Relaxed structures: Sb(0001) on TiC(001) (rock salt structure)

The metal film is strained to fit the substrate, and the learned potential PET-MAD placed it. DFT then relaxed the substrate's upper half and the film's two nearest planes, with the rest of the film rigid.

The substrate's slab alone (48 C and 48 Ti atoms), relaxed in r2SCAN+rVV10:
96
Lattice="3.0553 3.0553 0 -18.3319 18.3319 0 0 0 29.4567" pbc="T T F"
C 1.528 1.527 5.5
C -1.527 4.582 5.5
C 1.528 4.582 5.5
C -4.583 7.637 5.5
C -1.527 7.637 5.5
C -7.638 10.693 5.5
C -4.583 10.693 5.5
C -10.693 13.748 5.5
C -7.638 13.748 5.5
C -13.748 16.803 5.5
C -10.693 16.803 5.5
C -13.748 19.859 5.5
Ti 0 0 5.599
Ti -3.055 3.055 5.599
Ti 0 3.055 5.599
Ti -6.11 6.11 5.599
Ti -3.055 6.11 5.599
Ti -9.165 9.166 5.599
Ti -6.11 9.166 5.599
Ti -12.221 12.221 5.599
Ti -9.165 12.221 5.599
Ti -15.276 15.276 5.599
Ti -12.221 15.276 5.599
Ti -15.276 18.332 5.599
C 0 0 7.687
Ti -1.528 1.528 7.687
Ti 1.528 1.528 7.687
C -3.055 3.055 7.687
C 0 3.055 7.687
Ti -4.583 4.583 7.687
Ti -1.528 4.583 7.687
C -6.111 6.111 7.687
C -3.055 6.111 7.687
Ti -7.638 7.638 7.687
Ti -4.583 7.638 7.687
C -9.166 9.166 7.687
C -6.111 9.166 7.687
Ti -10.693 10.694 7.687
Ti -7.638 10.694 7.687
C -12.221 12.221 7.687
C -9.166 12.221 7.687
Ti -13.749 13.749 7.687
Ti -10.693 13.749 7.687
C -15.276 15.277 7.687
C -12.221 15.277 7.687
Ti -16.804 16.804 7.687
Ti -13.749 16.804 7.687
C -15.276 18.332 7.687
Ti 0 0 9.824
C -1.528 1.528 9.84
C 1.528 1.528 9.84
Ti -3.055 3.055 9.824
Ti 0 3.055 9.824
C -4.583 4.583 9.84
C -1.528 4.583 9.84
Ti -6.111 6.111 9.824
Ti -3.055 6.111 9.824
C -7.638 7.638 9.84
C -4.583 7.638 9.84
Ti -9.166 9.166 9.824
Ti -6.111 9.166 9.824
C -10.693 10.694 9.84
C -7.638 10.694 9.84
Ti -12.221 12.221 9.824
Ti -9.166 12.221 9.824
C -13.749 13.749 9.84
C -10.693 13.749 9.84
Ti -15.276 15.277 9.824
Ti -12.221 15.277 9.824
C -16.804 16.804 9.84
C -13.749 16.804 9.84
Ti -15.276 18.332 9.824
Ti -1.528 1.528 11.923
Ti 1.528 1.528 11.923
Ti -4.583 4.583 11.923
Ti -1.528 4.583 11.923
Ti -7.638 7.638 11.923
Ti -4.583 7.638 11.923
Ti -10.693 10.694 11.923
Ti -7.638 10.694 11.923
Ti -13.749 13.749 11.923
Ti -10.693 13.749 11.923
Ti -16.804 16.804 11.923
Ti -13.749 16.804 11.923
C 0 0.001 12.027
C -3.056 3.056 12.027
C 0 3.056 12.027
C -6.111 6.111 12.027
C -3.056 6.111 12.027
C -9.166 9.167 12.027
C -6.111 9.167 12.027
C -12.222 12.222 12.027
C -9.166 12.222 12.027
C -15.277 15.277 12.027
C -12.222 15.277 12.027
C -15.277 18.333 12.027

The strained film alone (42 Sb atoms), relaxed in r2SCAN+rVV10:
42
Lattice="3.0553 3.0553 0 -18.3319 18.3319 0 0 0 29.4567" pbc="T T F"
Sb -1.398 3.27 14.107
Sb -2.708 7.198 14.107
Sb -7.072 8.071 14.107
Sb -8.382 11.999 14.107
Sb -12.746 12.872 14.107
Sb -14.056 16.8 14.107
Sb -15.365 20.729 14.107
Sb 1.053 3.958 15.631
Sb -3.312 4.831 15.631
Sb -4.621 8.759 15.631
Sb -8.986 9.632 15.631
Sb -10.296 13.56 15.631
Sb -11.605 17.489 15.631
Sb -15.97 18.362 15.631
Sb 0.319 1.521 18.004
Sb -0.991 5.449 18.004
Sb -5.356 6.322 18.004
Sb -6.665 10.251 18.004
Sb -11.03 11.124 18.004
Sb -12.339 15.052 18.004
Sb -13.648 18.98 18.004
Sb -1.573 3.122 19.514
Sb -2.882 7.05 19.514
Sb -7.247 7.923 19.514
Sb -8.556 11.851 19.514
Sb -9.866 15.779 19.514
Sb -14.231 16.652 19.514
Sb -15.54 20.581 19.514
Sb 0.901 3.849 21.785
Sb -3.464 4.722 21.785
Sb -4.774 8.65 21.785
Sb -9.138 9.523 21.785
Sb -10.448 13.451 21.785
Sb -11.757 17.38 21.785
Sb -16.122 18.253 21.785
Sb 0.319 1.521 23.296
Sb -0.991 5.449 23.296
Sb -5.356 6.322 23.296
Sb -6.665 10.251 23.296
Sb -11.03 11.124 23.296
Sb -12.339 15.052 23.296
Sb -13.648 18.98 23.296
